Relaxed structures: Pm-3m TmTl(100) on Fm-3m LiI(100)

5 cells of TmTl(100) on 4 of LiI(100), with [02-1] along [011]; the film is strained by +1.8% and +1.8% in the plane and −3.3% along its normal. The learned potential PET-MAD placed the film on the substrate, for up to three pairs of terminations. DFT then relaxed up to 6 Å on each side of the interface, with the rest of the substrate held and the rest of the film rigid, and the same atoms of each slab alone.

The interface (28 I, 28 Li, 20 Tl and 20 Tm atoms), relaxed in r2SCAN+rVV10:
96
Lattice="8.443 0 0 0 8.443 0 0 0 48" pbc="T T F"
I 2.116 2.107 7.268
I 6.337 2.107 7.268
I 2.116 6.328 7.268
I 6.337 6.328 7.268
Li 0.005 0.001 7.534
Li 4.227 0.001 7.534
Li 0.005 4.223 7.534
Li 4.227 4.223 7.534
Li 2.124 2.118 10.197
Li 6.346 2.118 10.197
Li 2.124 6.339 10.197
Li 6.346 6.339 10.197
I 0.003 4.219 10.329
I 4.225 4.219 10.329
I 0.003 8.441 10.329
I 4.225 8.441 10.329
Li 0 0 13.247
Li 4.221 0 13.247
I 2.111 2.111 13.247
I 6.332 2.111 13.247
Li 0 4.221 13.247
Li 4.221 4.221 13.247
I 2.111 6.332 13.247
I 6.332 6.332 13.247
I 0 0 16.232
I 4.221 0 16.232
Li 2.111 2.111 16.232
Li 6.332 2.111 16.232
I 0 4.221 16.232
I 4.221 4.221 16.232
Li 2.111 6.332 16.232
Li 6.332 6.332 16.232
Li 0 0 19.217
Li 4.221 0 19.217
I 2.111 2.111 19.217
I 6.332 2.111 19.217
Li 0 4.221 19.217
Li 4.221 4.221 19.217
I 2.111 6.332 19.217
I 6.332 6.332 19.217
Li 6.34 2.126 22.059
Li 2.109 2.12 22.16
Li 2.115 6.354 22.18
Li 6.351 6.356 22.16
I 0.036 8.43 22.225
I 4.199 8.435 22.231
I 0.044 4.266 22.259
I 4.207 4.274 22.263
I 6.363 2.119 24.945
I 2.143 2.087 25.231
I 6.371 6.447 25.228
Li 4.489 0.023 25.331
Li 4.194 3.949 25.314
Li 0.039 0.33 25.415
Li 8.095 4.306 25.379
I 2.162 6.358 25.689
Tm 1.611 3.819 27.935
Tm 4.614 5.813 27.938
Tm 2.636 0.393 27.98
Tm 6.149 2.424 27.991
Tm 8.076 6.787 27.957
Tl 0.204 1.28 29.453
Tl 5.525 8.216 29.497
Tl 7.196 4.61 29.749
Tl 2.136 6.325 29.741
Tl 3.804 3.005 29.791
Tm 2.903 0.477 31.47
Tm 1.221 3.775 31.514
Tm 4.691 5.598 31.485
Tm 7.991 7.265 31.483
Tm 6.32 2.126 31.584
Tl 0.403 1.317 33.334
Tl 3.78 3.006 33.334
Tl 7.157 4.694 33.334
Tl 2.091 6.383 33.334
Tl 5.468 8.071 33.334
Tm 2.935 0.473 35.127
Tm 6.313 2.161 35.127
Tm 1.247 3.85 35.127
Tm 4.624 5.538 35.127
Tm 8.001 7.227 35.127
Tl 0.407 1.321 37.034
Tl 3.784 3.009 37.034
Tl 7.161 4.698 37.034
Tl 2.096 6.386 37.034
Tl 5.473 8.075 37.034
Tm 2.936 0.47 38.856
Tm 6.313 2.159 38.856
Tm 1.248 3.847 38.856
Tm 4.625 5.536 38.856
Tm 8.002 7.225 38.856
Tl 0.405 1.31 40.555
Tl 3.782 2.999 40.555
Tl 7.16 4.688 40.555
Tl 2.094 6.376 40.555
Tl 5.471 8.065 40.555

The strained slab of Pm-3m TmTl(100) alone (20 Tl and 20 Tm atoms), relaxed in r2SCAN+rVV10:
40
Lattice="8.443 0 0 0 8.443 0 0 0 25.92" pbc="T T F"
Tm 2.949 0.5 6.79
Tm 6.326 2.189 6.79
Tm 1.26 3.877 6.79
Tm 4.638 5.566 6.79
Tm 8.015 7.255 6.79
Tl 0.416 1.345 8.392
Tl 3.793 3.033 8.392
Tl 7.17 4.722 8.392
Tl 2.105 6.41 8.392
Tl 5.482 8.099 8.392
Tm 2.949 0.501 10.318
Tm 6.326 2.189 10.318
Tm 1.26 3.878 10.318
Tm 4.638 5.566 10.318
Tm 8.015 7.255 10.318
Tl 0.416 1.346 12.115
Tl 3.793 3.034 12.115
Tl 7.17 4.723 12.115
Tl 2.105 6.412 12.115
Tl 5.482 8.1 12.115
Tm 2.949 0.502 13.908
Tm 6.326 2.19 13.908
Tm 1.26 3.879 13.908
Tm 4.638 5.567 13.908
Tm 8.015 7.256 13.908
Tl 0.421 1.35 15.814
Tl 3.798 3.038 15.814
Tl 7.175 4.727 15.814
Tl 2.109 6.415 15.814
Tl 5.486 8.104 15.814
Tm 2.95 0.499 17.636
Tm 6.327 2.188 17.636
Tm 1.261 3.876 17.636
Tm 4.638 5.565 17.636
Tm 8.015 7.254 17.636
Tl 0.419 1.339 19.335
Tl 3.796 3.028 19.335
Tl 7.173 4.717 19.335
Tl 2.107 6.405 19.335
Tl 5.484 8.094 19.335

The interface (28 I, 28 Li, 20 Tl and 20 Tm atoms), relaxed in r2SCAN+rVV10:
96
Lattice="8.443 0 0 0 8.443 0 0 0 48" pbc="T T F"
I 2.116 2.107 6.97
I 6.337 2.107 6.97
I 2.116 6.328 6.97
I 6.337 6.328 6.97
Li 0.005 0.001 7.235
Li 4.227 0.001 7.235
Li 0.005 4.223 7.235
Li 4.227 4.223 7.235
Li 2.124 2.118 9.898
Li 6.346 2.118 9.898
Li 2.124 6.339 9.898
Li 6.346 6.339 9.898
I 0.003 4.219 10.03
I 4.225 4.219 10.03
I 0.003 8.441 10.03
I 4.225 8.441 10.03
Li 0 0 12.948
Li 4.221 0 12.948
I 2.111 2.111 12.948
I 6.332 2.111 12.948
Li 0 4.221 12.948
Li 4.221 4.221 12.948
I 2.111 6.332 12.948
I 6.332 6.332 12.948
I 0 0 15.933
I 4.221 0 15.933
Li 2.111 2.111 15.933
Li 6.332 2.111 15.933
I 0 4.221 15.933
I 4.221 4.221 15.933
Li 2.111 6.332 15.933
Li 6.332 6.332 15.933
Li 0 0 18.918
Li 4.221 0 18.918
I 2.111 2.111 18.918
I 6.332 2.111 18.918
Li 0 4.221 18.918
Li 4.221 4.221 18.918
I 2.111 6.332 18.918
I 6.332 6.332 18.918
I 4.215 0.001 21.888
I 8.436 0.003 21.878
Li 2.099 2.117 21.922
Li 6.324 2.111 21.927
I 4.215 4.224 21.887
I 8.436 4.223 21.888
Li 2.103 6.341 21.936
Li 6.326 6.335 21.936
Li 8.416 0.004 24.724
Li 4.185 4.234 24.739
Li 8.427 4.222 24.747
Li 4.221 8.44 24.745
I 2.106 2.099 24.914
I 6.328 2.124 24.922
I 2.086 6.332 24.92
I 6.313 6.34 24.923
Tl 6.159 0.883 28.316
Tl 1.041 2.53 28.311
Tl 4.439 4.272 28.267
Tl 7.8 5.996 28.308
Tl 2.699 7.647 28.31
Tm 3.608 1.731 29.93
Tm 6.969 3.446 29.935
Tm 1.887 5.084 29.925
Tm 5.244 6.809 29.939
Tm 0.207 0.038 29.99
Tl 6.117 0.89 31.804
Tl 1.048 2.579 31.803
Tl 4.423 4.266 31.762
Tl 7.806 5.952 31.797
Tl 2.741 7.648 31.797
Tm 0.205 0.045 33.674
Tm 3.583 1.734 33.674
Tm 6.96 3.422 33.674
Tm 1.894 5.111 33.674
Tm 5.271 6.8 33.674
Tl 6.116 0.889 35.467
Tl 1.05 2.578 35.467
Tl 4.427 4.267 35.467
Tl 7.804 5.955 35.467
Tl 2.738 7.644 35.467
Tm 0.205 0.041 37.325
Tm 3.582 1.729 37.325
Tm 6.96 3.418 37.325
Tm 1.894 5.107 37.325
Tm 5.271 6.795 37.325
Tl 6.115 0.886 39.298
Tl 1.049 2.574 39.298
Tl 4.426 4.263 39.298
Tl 7.804 5.952 39.298
Tl 2.738 7.64 39.298
Tm 0.202 0.035 40.987
Tm 3.58 1.723 40.987
Tm 6.957 3.412 40.987
Tm 1.891 5.1 40.987
Tm 5.268 6.789 40.987

The strained slab of Pm-3m TmTl(100) alone (20 Tl and 20 Tm atoms), relaxed in r2SCAN+rVV10:
40
Lattice="8.443 0 0 0 8.443 0 0 0 25.92" pbc="T T F"
Tl 6.136 0.882 6.659
Tl 1.037 2.558 6.657
Tl 4.429 4.279 6.651
Tl 7.794 5.976 6.662
Tl 2.721 7.646 6.659
Tm 0.206 0.043 8.328
Tm 3.591 1.737 8.289
Tm 6.958 3.432 8.299
Tm 1.881 5.101 8.293
Tm 5.256 6.812 8.307
Tl 4.421 4.272 10.146
Tl 6.113 0.9 10.153
Tl 1.052 2.581 10.151
Tl 7.796 5.956 10.154
Tl 2.736 7.645 10.152
Tm 0.201 0.049 12.031
Tm 3.578 1.738 12.031
Tm 6.955 3.426 12.031
Tm 1.889 5.115 12.031
Tm 5.266 6.803 12.031
Tl 6.111 0.893 13.824
Tl 1.045 2.582 13.824
Tl 4.422 4.271 13.824
Tl 7.799 5.959 13.824
Tl 2.734 7.648 13.824
Tm 0.2 0.045 15.683
Tm 3.578 1.733 15.683
Tm 6.955 3.422 15.683
Tm 1.889 5.111 15.683
Tm 5.266 6.799 15.683
Tl 6.11 0.89 17.656
Tl 1.044 2.578 17.656
Tl 4.421 4.267 17.656
Tl 7.799 5.955 17.656
Tl 2.733 7.644 17.656
Tm 0.198 0.038 19.345
Tm 3.575 1.727 19.345
Tm 6.952 3.416 19.345
Tm 1.886 5.104 19.345
Tm 5.263 6.793 19.345
